Relaxed point defects in SiO2 (Immm)

Each is one defect in a periodic cell, named by the atoms that it adds and removes. Nearby atoms may have rearranged, and its site needn't be the most stable one. Unless it was free, the lattice is the bulk crystal's, which may come from another functional.

One interstitial Ag atom (AgO72Si36, charge +1), loosely relaxed in r2SCAN:
109
Lattice="3.7538 7.1113 9.499 -3.7538 7.1113 -9.499 -15.0152 0 0" pbc="T T T"
O -11.259 5.783 -7.659
O -3.624 5.766 -7.539
O -4.041 8.362 -7.407
O -11.383 8.398 -7.291
Si -11.293 6.967 -6.565
Si -3.808 7.012 -6.542
O -9.941 6.91 -5.674
O -12.597 6.78 -5.626
O -5.111 6.759 -5.623
O -2.492 7.177 -5.618
O -12.864 3.665 -4.812
O -15.035 7.237 -4.74
O -7.523 7.196 -4.699
O -9.573 3.549 -4.626
O -5.425 3.563 -4.64
O -1.938 3.431 -4.519
Si -13.483 7.066 -4.31
Si -9.092 7.104 -4.314
Si -5.974 7.055 -4.29
Si -16.582 7.184 -4.294
O -5.452 8.4 -3.567
O -12.968 8.391 -3.547
O -9.536 8.451 -3.548
Si -12.832 10.001 -3.462
Si -5.273 10.005 -3.52
O -1.833 5.84 -3.419
O -1.937 8.451 -3.367
Si -9.713 10.052 -3.445
Si -12.818 4.268 -3.318
O -13.352 5.795 -3.313
O -9.338 5.848 -3.333
O -5.764 5.813 -3.27
Si -2.166 10.056 -3.329
O -11.278 10.399 -3.256
Si -9.76 4.294 -3.206
Si -5.316 4.265 -3.194
Si -2.218 4.298 -3.205
O -3.744 10.369 -3.156
O -11.31 4.184 -2.759
O -3.756 4.18 -2.685
O -6.259 10.656 -2.438
O -13.78 3.404 -2.347
O -13.713 10.558 -2.232
O -8.879 10.64 -2.197
O -6.182 3.509 -2.074
O -8.839 3.603 -2.079
O -1.347 10.688 -2.095
O -1.376 3.679 -1.925
Si -15.043 2.76 -1.618
Si -7.548 2.777 -1.585
Si -7.512 11.31 -1.643
Si -14.969 11.298 -1.529
O -7.373 11.056 -0.059
O -7.527 2.709 0.016
O -14.874 2.784 -0.017
Ag -2.817 3.909 -0.033
O -14.902 11.066 0.065
Si -7.489 11.302 1.533
Si -0.043 2.75 1.581
Si -7.547 2.778 1.619
Si 0.028 11.289 1.657
O -1.413 3.644 1.867
O -6.168 3.477 2.125
O -8.811 3.642 2.125
O -8.862 10.629 2.079
O -1.368 10.703 2.235
O -13.808 3.412 2.316
O -6.21 10.626 2.26
O -13.764 10.525 2.393
O -3.748 4.215 2.713
O -11.317 4.132 2.755
Si -9.78 4.287 3.238
Si -5.307 4.28 3.221
Si -2.192 4.305 3.167
O -11.259 10.386 3.191
O -3.771 10.384 3.249
Si -12.827 4.225 3.308
O -13.336 5.76 3.336
O -5.784 5.82 3.278
O -1.744 5.843 3.301
Si -9.677 10.064 3.349
O -9.431 5.853 3.411
O -5.516 8.42 3.522
O -9.485 8.466 3.467
O -1.995 8.452 3.488
Si -12.775 9.95 3.519
Si -5.336 10.028 3.47
Si -2.206 10.057 3.451
O -12.883 8.342 3.608
Si 1.55 7.022 4.337
Si -9.114 7.149 4.317
Si -5.997 7.08 4.28
Si -1.553 7.124 4.288
O -1.857 3.463 4.487
O -9.608 3.535 4.655
O -5.391 3.61 4.683
O -7.547 7.181 4.712
O -0.004 7.239 4.727
O -12.891 3.583 4.785
O -5.109 6.838 5.605
O -2.461 6.908 5.602
O -12.621 6.704 5.677
O -9.987 7.105 5.68
Si -3.792 6.996 6.525
Si -11.315 6.979 6.59
O -3.825 8.408 7.288
O -11.555 8.374 7.382
O -3.766 5.795 7.595
O -11.156 5.779 7.652

One interstitial Ag atom (AgO72Si36, atomic moments summing to 0.4 μB), loosely relaxed in r2SCAN:
109
Lattice="3.7538 7.1113 9.499 -3.7538 7.1113 -9.499 -15.0152 0 0" pbc="T T T"
O -3.689 5.831 -7.611
O -11.101 5.802 -7.517
O -11.413 8.408 -7.501
O -3.881 8.431 -7.422
Si -11.278 7.096 -6.582
Si -3.781 7.065 -6.587
O -12.615 6.907 -5.696
O -5.106 6.882 -5.682
O -2.466 7.087 -5.644
O -9.988 7.257 -5.62
O -12.928 3.619 -4.773
O -5.374 3.629 -4.818
O -15.023 7.29 -4.755
O -7.516 7.28 -4.754
O -9.467 3.559 -4.654
O -1.917 3.533 -4.635
Si -13.473 7.114 -4.347
Si -5.966 7.101 -4.336
Si -16.574 7.177 -4.314
Si -9.064 7.229 -4.299
O -12.948 8.411 -3.544
O -5.442 8.399 -3.536
Si -12.78 10.015 -3.462
O -13.289 5.828 -3.387
O -5.8 5.809 -3.38
O -9.345 5.896 -3.439
O -1.766 5.862 -3.403
O -9.399 8.501 -3.362
O -1.966 8.467 -3.437
Si -5.29 10.006 -3.441
Si -12.806 4.289 -3.312
Si -9.716 4.338 -3.265
Si -5.285 4.276 -3.341
Si -2.191 4.313 -3.25
Si -9.672 10.094 -3.329
Si -2.182 10.064 -3.347
O -11.245 10.377 -3.109
O -3.749 10.381 -3.131
O -3.748 4.209 -2.865
O -11.266 4.2 -2.839
O -6.189 3.455 -2.298
O -13.732 10.607 -2.317
O -6.216 10.582 -2.261
O -13.702 3.513 -2.229
O -1.329 3.638 -2.07
O -8.82 3.702 -2.09
O -1.356 10.675 -2.107
O -8.856 10.759 -2.112
Si -15.023 2.847 -1.581
Si -7.524 2.855 -1.62
Si -14.982 11.343 -1.611
Si -7.452 11.37 -1.584
Ag -11.271 2.301 -0.012
O -14.931 2.944 0.017
O -7.398 2.955 -0.026
O -14.859 11.155 -0.024
O -7.372 11.187 0.007
Si -7.527 2.845 1.567
Si -0.015 2.856 1.615
Si -7.444 11.348 1.6
Si 0.039 11.362 1.563
O -8.843 3.665 2.033
O -1.324 3.671 2.098
O -8.84 10.718 2.125
O -1.351 10.707 2.071
O -13.699 3.503 2.259
O -6.21 3.474 2.252
O -13.723 10.638 2.278
O -6.205 10.552 2.258
O -11.258 4.206 2.839
O -3.771 4.204 2.841
O -11.245 10.373 3.095
O -3.733 10.385 3.117
Si -9.699 4.322 3.229
Si -12.795 4.293 3.321
Si -5.309 4.279 3.306
Si -2.222 4.325 3.261
Si -9.678 10.074 3.337
Si -2.16 10.076 3.311
O -13.278 5.832 3.385
O -5.814 5.816 3.356
O -9.289 5.872 3.404
O -1.828 5.877 3.437
O -9.441 8.476 3.397
O -1.921 8.479 3.366
Si -12.788 10.023 3.428
Si -5.269 10.003 3.442
O -12.978 8.418 3.482
O -5.406 8.398 3.557
Si -5.957 7.096 4.332
Si 1.539 7.132 4.321
Si -9.054 7.194 4.298
Si -1.562 7.211 4.296
O -9.418 3.537 4.605
O -1.978 3.546 4.65
O -7.506 7.294 4.743
O -0.01 7.28 4.742
O -12.903 3.637 4.791
O -5.423 3.628 4.777
O -9.966 7.143 5.626
O -2.472 7.225 5.627
O -5.098 6.847 5.675
O -12.609 6.973 5.669
Si -11.277 7.088 6.572
Si -3.775 7.086 6.573
O -3.944 8.427 7.441
O -11.198 5.804 7.531
O -11.348 8.414 7.472
O -3.597 5.83 7.56

One interstitial Na atom (NaO72Si36, charge +1), loosely relaxed in r2SCAN:
109
Lattice="3.7538 7.1113 9.499 -3.7538 7.1113 -9.499 -15.0152 0 0" pbc="T T T"
O -3.713 5.79 -7.651
O -11.278 5.826 -7.627
O -3.839 8.396 -7.405
O -11.4 8.441 -7.273
Si -3.765 7.007 -6.599
Si -11.302 7.008 -6.535
O -5.079 6.859 -5.669
O -2.426 6.986 -5.689
O -12.617 6.829 -5.619
O -9.963 6.936 -5.629
O -12.819 3.572 -4.693
O -5.409 3.678 -4.742
O -15.032 7.258 -4.701
O -7.502 7.257 -4.745
O -2.063 3.568 -4.634
O -9.424 3.556 -4.547
Si -13.487 7.083 -4.286
Si -5.942 7.128 -4.332
Si -16.601 7.151 -4.321
Si -9.05 7.16 -4.314
O -5.452 8.475 -3.591
O -12.954 8.395 -3.507
O -9.502 8.494 -3.534
O -2.039 8.484 -3.535
Si -12.796 10.004 -3.502
Si -5.309 10.082 -3.491
O -1.83 5.878 -3.363
Si -9.697 10.097 -3.424
Si -2.186 10.087 -3.43
Si -5.292 4.329 -3.272
O -13.311 5.798 -3.315
O -9.251 5.895 -3.309
O -5.751 5.879 -3.321
O -3.749 10.472 -3.314
Si -12.782 4.276 -3.244
Si -2.231 4.32 -3.216
Si -9.689 4.352 -3.185
O -11.267 10.402 -3.167
O -3.773 4.198 -2.745
O -11.239 4.261 -2.696
O -13.776 10.656 -2.416
O -13.637 3.468 -2.151
O -6.261 3.554 -2.234
O -6.164 10.641 -2.244
O -8.817 10.673 -2.203
O -1.277 3.64 -2.11
O -1.386 10.646 -2.147
O -8.901 3.663 -1.919
Si -15.013 2.813 -1.589
Si -7.527 2.794 -1.624
Si -15.022 11.312 -1.614
Si -7.469 11.333 -1.583
O -7.448 2.687 -0.021
O -14.942 2.865 0.012
Na -10.41 3.871 -0.007
O -14.877 11.051 -0.033
O -7.43 11.093 0.012
Si -7.52 2.791 1.582
Si -0.022 2.815 1.613
Si -7.504 11.339 1.601
Si 0.055 11.309 1.558
O -8.896 3.649 1.893
O -1.326 3.615 2.113
O -13.694 3.5 2.216
O -6.245 3.558 2.159
O -13.655 10.647 2.25
O -8.851 10.649 2.184
O -1.298 10.641 2.151
O -6.224 10.693 2.354
O -11.244 4.207 2.681
O -3.794 4.25 2.739
Si -9.694 4.29 3.18
Si -5.324 4.341 3.228
Si -2.252 4.348 3.208
O -3.738 10.437 3.166
Si -12.776 4.302 3.263
O -13.221 5.85 3.319
O -5.824 5.878 3.26
O -1.809 5.896 3.321
O -11.234 10.436 3.286
O -9.263 5.827 3.377
Si -9.674 10.053 3.434
Si -2.17 10.094 3.39
O -12.951 8.446 3.519
O -9.527 8.441 3.495
O -2.005 8.495 3.512
Si -12.797 10.056 3.474
Si -5.273 10.067 3.488
O -5.461 8.465 3.564
Si -9.067 7.135 4.325
Si -5.968 7.116 4.288
Si 1.561 7.125 4.296
Si -1.558 7.16 4.292
O -9.416 3.423 4.498
O -2.116 3.635 4.648
O -12.799 3.648 4.734
O -5.478 3.674 4.689
O 0.004 7.245 4.687
O -7.513 7.272 4.738
O -5.078 6.796 5.597
O -12.604 6.909 5.649
O -9.954 6.963 5.66
O -2.42 6.994 5.651
Si -3.774 7.004 6.528
Si -11.291 7.022 6.58
O -3.933 8.437 7.259
O -11.329 8.402 7.401
O -11.273 5.795 7.619
O -3.715 5.819 7.619

One interstitial Na atom (NaO72Si36, atomic moments summing to 0.1 μB), relaxed in r2SCAN:
109
Lattice="3.7538 7.1113 9.499 -3.7538 7.1113 -9.499 -15.0152 0 0" pbc="T T T"
O -11.235 5.816 -7.574
O -3.724 5.798 -7.592
O -3.815 8.405 -7.479
O -11.346 8.425 -7.422
Si -11.281 7.066 -6.568
Si -3.75 7.064 -6.604
O -5.062 6.969 -5.665
O -9.948 7.075 -5.654
O -2.418 7.067 -5.692
O -12.592 6.944 -5.636
O -7.498 7.243 -4.76
O -12.934 3.607 -4.74
O -9.454 3.573 -4.657
O -5.475 3.627 -4.748
O -2 3.562 -4.693
O -15.017 7.259 -4.719
Si -13.47 7.116 -4.296
Si -5.946 7.134 -4.328
Si -16.577 7.16 -4.329
Si -9.048 7.174 -4.32
O -12.989 8.413 -3.466
O -5.501 8.447 -3.505
O -9.441 8.479 -3.46
O -1.997 8.456 -3.472
O -9.301 5.879 -3.388
O -5.732 5.855 -3.366
O -1.821 5.86 -3.415
Si -12.794 10.014 -3.425
Si -5.306 10.047 -3.424
Si -9.69 10.073 -3.38
Si -2.195 10.054 -3.389
Si -12.801 4.282 -3.282
Si -9.709 4.326 -3.259
Si -5.292 4.304 -3.296
Si -2.213 4.304 -3.277
O -13.275 5.823 -3.349
O -3.753 10.391 -3.165
O -11.253 10.362 -3.105
O -11.255 4.199 -2.812
O -3.757 4.173 -2.841
O -13.72 10.645 -2.279
O -13.683 3.507 -2.193
O -6.201 3.555 -2.204
O -6.177 10.641 -2.215
O -1.349 10.648 -2.159
O -8.826 10.695 -2.178
O -8.855 3.639 -2.075
O -1.305 3.622 -2.147
Si -15.023 2.84 -1.594
Si -7.514 2.845 -1.612
Si -15.012 11.336 -1.601
Si -7.478 11.357 -1.583
O -7.481 2.899 -0.013
O -14.999 2.959 -0.002
Na -10.772 3.03 0.001
O -14.949 11.123 -0.017
O -7.445 11.144 0.002
Si -7.516 2.84 1.586
Si -0.01 2.841 1.591
Si 0.029 11.334 1.569
Si -7.494 11.351 1.587
O -8.847 3.645 2.055
O -1.322 3.599 2.142
O -13.697 3.533 2.193
O -6.195 3.536 2.176
O -13.678 10.637 2.206
O -8.839 10.661 2.155
O -6.197 10.655 2.25
O -1.314 10.653 2.154
O -11.251 4.179 2.805
O -3.768 4.205 2.821
O -11.243 10.373 3.138
O -3.745 10.373 3.1
Si -12.794 4.289 3.279
Si -9.705 4.302 3.255
Si -5.308 4.309 3.268
Si -2.223 4.315 3.257
O -13.231 5.84 3.349
O -5.779 5.852 3.326
O -9.302 5.851 3.425
O -1.802 5.867 3.375
Si -12.796 10.032 3.402
Si -9.684 10.05 3.377
Si -5.289 10.039 3.418
Si -2.187 10.058 3.364
O -12.99 8.431 3.46
O -5.503 8.442 3.492
O -9.464 8.452 3.455
O -1.973 8.462 3.454
Si -5.958 7.124 4.303
Si 1.563 7.13 4.292
Si -9.054 7.162 4.334
Si -1.545 7.16 4.301
O -9.446 3.509 4.631
O -12.935 3.618 4.738
O -5.491 3.635 4.723
O -2.033 3.597 4.687
O 0.011 7.251 4.709
O -7.501 7.25 4.758
O -5.05 6.923 5.62
O -12.585 6.979 5.641
O -9.945 7.079 5.672
O -2.406 7.06 5.66
Si -11.278 7.071 6.585
Si -3.746 7.06 6.561
O -3.824 8.431 7.392
O -11.347 8.407 7.466
O -11.26 5.801 7.566
O -3.695 5.824 7.585

N in place of one O atom (NO71Si36, charge -1), relaxed in r2SCAN:
108
Lattice="3.7538 7.1113 9.499 -3.7538 7.1113 -9.499 -15.0152 0 0" pbc="T T T"
O -11.263 8.382 -7.593
O -4.028 5.86 -7.486
O -11.295 5.789 -7.38
O -3.383 8.42 -7.357
Si -3.755 7.112 -6.501
Si -11.301 7.161 -6.546
O -5.112 7.408 -5.66
O -12.631 7.243 -5.637
O -9.983 7.209 -5.612
O -2.548 6.726 -5.498
O -16.879 3.563 -4.753
O -15.081 7.119 -4.727
O -7.535 7.068 -4.724
O -13.365 3.493 -4.604
O -5.733 10.754 -4.58
Si -9.083 7.134 -4.277
Si -13.532 7.17 -4.293
Si -5.974 7.202 -4.313
Si -16.618 7.012 -4.208
O -5.502 5.867 -3.538
Si -5.227 4.283 -3.444
O -9.454 5.819 -3.414
O -13.129 5.852 -3.445
O -2.063 8.295 -3.384
O -9.365 8.43 -3.359
O -13.242 8.461 -3.366
Si -2.243 9.944 -3.357
Si -12.856 10.036 -3.41
Si -9.756 4.234 -3.339
Si -2.148 4.161 -3.284
Si -12.889 4.266 -3.268
O -5.787 8.45 -3.318
Si -9.736 10.006 -3.319
O -1.7 5.709 -3.238
Si -5.34 10.007 -3.197
O -11.315 3.994 -3.021
O -11.299 10.197 -2.988
O -3.723 4.019 -2.937
O -3.798 10.143 -2.836
O -6.252 3.634 -2.389
O -13.746 10.86 -2.359
O -1.331 3.338 -2.172
O -8.878 3.563 -2.164
O -8.875 10.713 -2.16
O -1.342 10.426 -2.056
O -13.726 3.699 -2.014
O -6.221 10.657 -2.004
Si -7.49 2.876 -1.691
Si -15.13 11.381 -1.682
Si -14.975 2.779 -1.524
Si -7.561 11.39 -1.507
O -7.352 2.976 -0.096
O -14.938 11.395 -0.074
O -0.076 2.834 0.072
O -7.667 11.256 0.093
Si -7.459 2.836 1.504
Si -0.039 11.447 1.521
Si 0.114 2.844 1.679
Si -7.524 11.351 1.687
O -8.799 3.568 2.002
O -1.282 10.519 2.011
O -13.675 3.799 2.058
O -6.145 3.509 2.16
O -6.133 10.665 2.153
O -13.68 10.895 2.168
O -1.272 3.363 2.355
O -8.758 10.591 2.389
O -11.221 4.073 2.844
O -11.289 10.186 2.917
O -3.718 4.015 2.99
O -3.698 10.21 2.997
Si -9.677 4.212 3.2
O -13.331 8.524 3.241
Si -5.281 4.214 3.318
O -9.232 5.769 3.324
Si -2.124 9.949 3.259
Si -5.258 9.985 3.324
Si -12.863 10.066 3.277
Si -2.161 4.181 3.411
Si -12.776 4.289 3.357
O -5.644 5.792 3.355
O -1.782 5.757 3.37
O -12.945 5.939 3.367
O -5.577 8.403 3.398
O -1.875 8.366 3.443
Si -9.787 9.936 3.436
O -9.499 8.354 3.536
Si 1.602 7.214 4.203
Si -9.038 7.018 4.315
Si -1.481 7.047 4.294
Si -5.931 7.089 4.27
O -9.279 3.46 4.579
O -1.667 10.731 4.597
O -7.476 7.143 4.727
O 0.069 7.089 4.726
O -5.622 10.666 4.743
O -5.633 3.557 4.75
N 1.869 3.572 4.753
O -12.464 7.5 5.49
O -5.023 7.029 5.6
O -2.378 6.985 5.641
O -9.901 6.822 5.662
Si -11.262 7.113 6.498
Si -3.712 7.068 6.543
O -11.635 5.804 7.351
O -3.719 8.437 7.382
O -10.995 8.364 7.487
O -3.759 5.843 7.584

N in place of one O atom (NO71Si36, charge +1, atomic moments summing to 1.4 μB), loosely relaxed in r2SCAN:
108
Lattice="3.7538 7.1113 9.499 -3.7538 7.1113 -9.499 -15.0152 0 0" pbc="T T T"
O -11.465 8.378 -7.644
O -4.008 5.843 -7.51
O -3.532 8.435 -7.385
O -10.981 5.807 -7.339
Si -11.234 7.196 -6.573
Si -3.776 7.09 -6.526
O -9.941 7.553 -5.667
O -2.458 6.825 -5.624
O -12.545 7.064 -5.633
O -5.058 7.313 -5.572
O -12.927 10.546 -4.889
O -16.794 3.609 -4.777
O -15.008 7.073 -4.763
O -7.527 7.042 -4.733
O -13.436 3.441 -4.575
O -5.842 10.618 -4.574
Si -16.547 6.974 -4.32
Si -13.451 7.072 -4.304
Si -5.985 7.094 -4.264
Si -9.081 7.245 -4.333
O -9.644 5.918 -3.609
Si -5.236 4.164 -3.45
O -5.58 5.743 -3.492
O -1.936 8.359 -3.54
Si -9.75 4.314 -3.449
O -13.146 5.782 -3.392
O -13.18 8.395 -3.416
Si -12.773 9.956 -3.388
Si -12.861 4.197 -3.267
Si -2.139 4.18 -3.313
O -1.788 5.768 -3.291
O -9.211 8.509 -3.331
Si -9.697 10.054 -3.303
O -5.747 8.336 -3.249
Si -5.455 9.916 -3.182
Si -2.301 9.863 -3.18
O -11.281 3.928 -3.109
O -3.701 3.961 -2.998
O -11.259 10.139 -2.89
O -3.845 10.134 -2.94
O -6.183 3.415 -2.393
O -13.761 10.748 -2.389
O -8.793 3.812 -2.254
O -1.268 3.447 -2.182
O -8.843 10.854 -2.204
O -1.352 10.543 -2.102
O -13.636 3.615 -1.976
O -6.224 10.604 -1.96
Si -7.566 2.889 -1.743
Si -15.037 11.412 -1.677
Si -14.965 2.839 -1.484
Si -7.53 11.45 -1.482
O -7.473 2.972 -0.141
O -14.911 11.382 -0.089
O -0.076 3.017 0.113
O -7.669 11.326 0.111
Si -7.54 2.823 1.452
Si -0.014 11.426 1.518
Si -0.012 2.858 1.698
Si -7.451 11.388 1.702
O -8.82 3.663 2.004
O -1.259 10.507 1.974
O -6.192 3.406 2.12
O -6.151 10.513 2.105
O -13.739 3.728 2.241
O -13.65 10.878 2.151
O -1.328 3.446 2.4
O -8.756 10.8 2.449
O -11.253 10.122 2.873
O -3.68 10.143 2.912
O -11.207 3.971 3.04
O -3.809 4 2.997
O -5.781 5.752 3.236
Si -2.115 9.914 3.207
Si -9.6 4.23 3.281
Si -5.389 4.182 3.275
Si -12.724 4.388 3.268
O -13.328 8.531 3.29
Si -5.232 9.931 3.295
Si -12.814 10.075 3.262
O -1.803 8.335 3.355
O -9.321 8.417 3.438
Si -9.739 9.979 3.413
Si -2.288 4.178 3.467
O -9.373 5.81 3.454
O -12.93 5.942 3.54
O -5.52 8.356 3.489
O -1.89 5.736 3.564
Si -5.926 7 4.254
Si -9.007 7.116 4.337
Si -1.522 7.098 4.347
Si 1.568 7.296 4.311
O -1.676 10.673 4.563
O -5.757 3.59 4.731
O -5.552 10.715 4.67
N 1.849 3.614 4.811
O -7.456 7.091 4.771
O 0.047 7.052 4.76
O -4.962 6.746 5.524
O -12.513 7.538 5.598
O -9.9 7.116 5.682
O -2.375 7.248 5.704
Si -3.754 7.091 6.54
Si -11.247 7.214 6.56
O -11.515 5.796 7.28
O -4.068 8.47 7.306
O -3.594 5.889 7.6
O -11.107 8.373 7.665

N in place of one O atom (NO71Si36, atomic moments summing to 0.7 μB), loosely relaxed in r2SCAN:
108
Lattice="3.7538 7.1113 9.499 -3.7538 7.1113 -9.499 -15.0152 0 0" pbc="T T T"
O -3.961 5.818 -7.597
O -11.442 8.354 -7.562
O -10.957 5.763 -7.447
O -3.513 8.402 -7.347
Si -3.781 7.031 -6.552
Si -11.211 7.098 -6.583
O -5.114 7.182 -5.652
O -9.926 7.395 -5.654
O -2.524 6.711 -5.584
O -12.507 6.87 -5.644
O -5.373 3.641 -4.865
N -15.026 7.387 -4.825
O -9.468 3.54 -4.723
O -1.954 3.568 -4.747
O -7.526 7.198 -4.695
O -5.973 10.731 -4.633
O -13.315 3.456 -4.535
Si -16.616 7.048 -4.299
Si -13.414 7.113 -4.328
Si -9.083 7.232 -4.289
Si -5.97 7.16 -4.285
O -9.491 5.882 -3.512
O -12.967 8.426 -3.497
O -2.112 8.364 -3.509
Si -12.767 10.034 -3.456
Si -5.249 4.267 -3.38
O -13.252 5.823 -3.366
O -5.667 5.827 -3.428
O -5.605 8.441 -3.372
Si -2.251 9.977 -3.427
Si -2.162 4.219 -3.286
Si -9.768 4.304 -3.332
O -1.673 5.764 -3.312
O -9.381 8.482 -3.312
Si -5.379 10.039 -3.3
Si -9.671 10.074 -3.346
Si -12.887 4.26 -3.199
O -3.8 10.351 -3.175
O -11.236 10.356 -3.064
O -11.309 4.08 -2.927
O -3.722 4.136 -2.884
O -6.199 3.476 -2.351
O -13.737 10.684 -2.351
O -1.311 3.416 -2.186
O -8.825 3.721 -2.164
O -1.36 10.543 -2.21
O -8.803 10.785 -2.197
O -6.155 10.645 -2.023
O -13.699 3.656 -1.945
Si -7.542 2.85 -1.709
Si -15.062 11.339 -1.697
Si -15 2.806 -1.498
Si -7.489 11.389 -1.48
O -7.427 2.865 -0.108
O -14.979 11.233 -0.097
O -0.135 2.885 0.099
O -7.601 11.158 0.106
Si -7.526 2.789 1.493
Si -0.04 11.371 1.501
Si 0.028 2.824 1.694
Si -7.45 11.317 1.699
O -8.815 3.626 1.994
O -1.31 10.523 2.042
O -6.182 3.409 2.14
O -13.704 3.699 2.142
O -13.691 10.798 2.149
O -6.195 10.426 2.201
O -1.303 3.412 2.392
O -8.797 10.814 2.433
O -3.773 4.168 2.833
O -11.225 4.177 2.856
O -11.285 10.269 3.002
O -3.718 10.322 3.081
Si -5.332 4.208 3.247
Si -9.655 4.289 3.196
Si -12.768 4.314 3.299
O -5.838 5.747 3.307
O -9.228 5.84 3.344
O -13.22 8.483 3.311
Si -2.152 9.995 3.309
Si -12.855 10.061 3.308
Si -2.257 4.247 3.377
O -1.767 5.788 3.432
O -9.427 8.445 3.429
Si -5.249 9.931 3.409
O -13.12 5.874 3.507
O -1.961 8.401 3.475
Si -9.758 10.027 3.454
O -5.349 8.327 3.58
Si -5.928 7.009 4.313
Si -9.015 7.135 4.28
Si -1.542 7.105 4.34
Si 1.549 7.23 4.301
O -9.341 3.518 4.58
O -13.003 3.519 4.687
O -5.518 3.529 4.697
O -7.468 7.248 4.733
O 0.007 7.209 4.78
O -5.058 6.688 5.638
O -9.916 7.008 5.612
O -12.533 7.386 5.608
O -2.43 7.017 5.683
Si -11.234 7.139 6.537
Si -3.776 7.01 6.576
O -3.972 8.446 7.27
O -11.418 5.779 7.376
O -11.07 8.375 7.552
O -3.653 5.866 7.706

One O vacancy (O71Si36), loosely relaxed in r2SCAN:
107
Lattice="3.7538 7.1113 9.499 -3.7538 7.1113 -9.499 -15.0152 0 0" pbc="T T T"
O -3.758 8.351 -7.682
O -11.227 5.809 -7.439
O -11.482 8.43 -7.416
Si -3.663 7.029 -6.765
Si -11.239 7.122 -6.508
O -17.308 7.05 -5.906
O -4.932 6.961 -5.76
O -9.827 7.24 -5.723
O -12.432 6.991 -5.432
O -13.176 3.648 -4.763
O -1.877 3.557 -4.751
O -14.963 7.164 -4.785
O -7.374 7.189 -4.844
O -12.831 10.597 -4.794
O -9.382 10.665 -4.75
Si -16.548 7.156 -4.486
Si -5.819 7.097 -4.416
Si -8.922 7.165 -4.384
Si -13.461 7.111 -4.202
O -1.943 8.536 -3.752
Si -2.143 10.152 -3.695
O -5.388 8.417 -3.583
O -9.244 5.843 -3.519
O -5.601 5.796 -3.485
O -1.937 5.902 -3.545
Si -9.681 4.3 -3.36
Si -2.181 4.31 -3.352
O -9.224 8.418 -3.418
Si -5.265 10.024 -3.422
Si -5.282 4.216 -3.338
Si -12.831 4.269 -3.309
O -13.31 5.813 -3.254
O -13.154 8.433 -3.326
Si -12.695 9.984 -3.304
Si -9.612 9.978 -3.311
O -3.704 10.438 -3.321
O -11.25 4.187 -3.022
O -3.723 4.037 -2.945
O -11.154 10.113 -2.855
O -1.213 10.746 -2.5
O -13.603 10.799 -2.256
O -13.602 3.457 -2.155
O -8.843 3.608 -2.175
O -6.196 3.58 -2.17
O -1.218 3.75 -2.182
O -8.698 10.684 -2.199
O -6.054 10.545 -2.108
O -15.136 1.367 -1.766
Si -14.991 11.376 -1.663
Si -7.531 2.852 -1.607
Si -7.365 11.362 -1.6
Si -14.992 2.955 -1.502
O -0.068 11.001 -0.094
O -7.57 2.918 -0.003
O -7.444 11.306 0.002
O -14.946 3.223 0.092
Si -0.023 11.269 1.5
Si -7.65 2.86 1.599
Si -7.484 11.37 1.606
Si -0.023 2.848 1.661
O 0.121 12.857 1.764
O -8.961 3.679 2.107
O -6.317 3.536 2.201
O -13.797 10.475 2.179
O -8.82 10.644 2.168
O -6.174 10.613 2.175
O -1.413 10.766 2.153
O -1.41 3.425 2.255
O -13.8 3.477 2.497
O -3.86 4.109 2.853
O -11.293 10.187 2.943
O -3.765 10.037 3.02
O -11.31 3.787 3.321
Si -5.401 4.242 3.312
Si -2.319 4.24 3.302
O -1.861 5.791 3.324
O -1.705 8.411 3.253
Si -9.734 10.008 3.336
Si -2.184 9.954 3.307
Si -9.749 4.2 3.42
O -5.793 5.801 3.421
Si -12.835 9.914 3.35
Si -5.333 9.921 3.358
O -13.08 8.322 3.544
O -9.414 8.429 3.483
O -5.768 8.376 3.514
O -9.626 5.807 3.581
Si -12.872 4.072 3.693
O -13.072 5.688 3.749
Si -1.555 7.112 4.2
Si -9.195 7.128 4.414
Si -6.092 7.058 4.383
Si 1.532 7.068 4.485
O -5.631 10.663 4.75
O -2.184 3.628 4.792
O -7.64 7.037 4.843
O -0.053 7.058 4.784
O -1.84 10.577 4.761
O -2.584 7.231 5.431
O -5.189 6.986 5.723
O -10.083 7.263 5.758
O 2.293 7.172 5.903
Si -3.777 7.101 6.507
Si -11.352 7.195 6.763
O -3.536 5.792 7.415
O -3.786 8.413 7.438
O -11.255 5.873 7.68
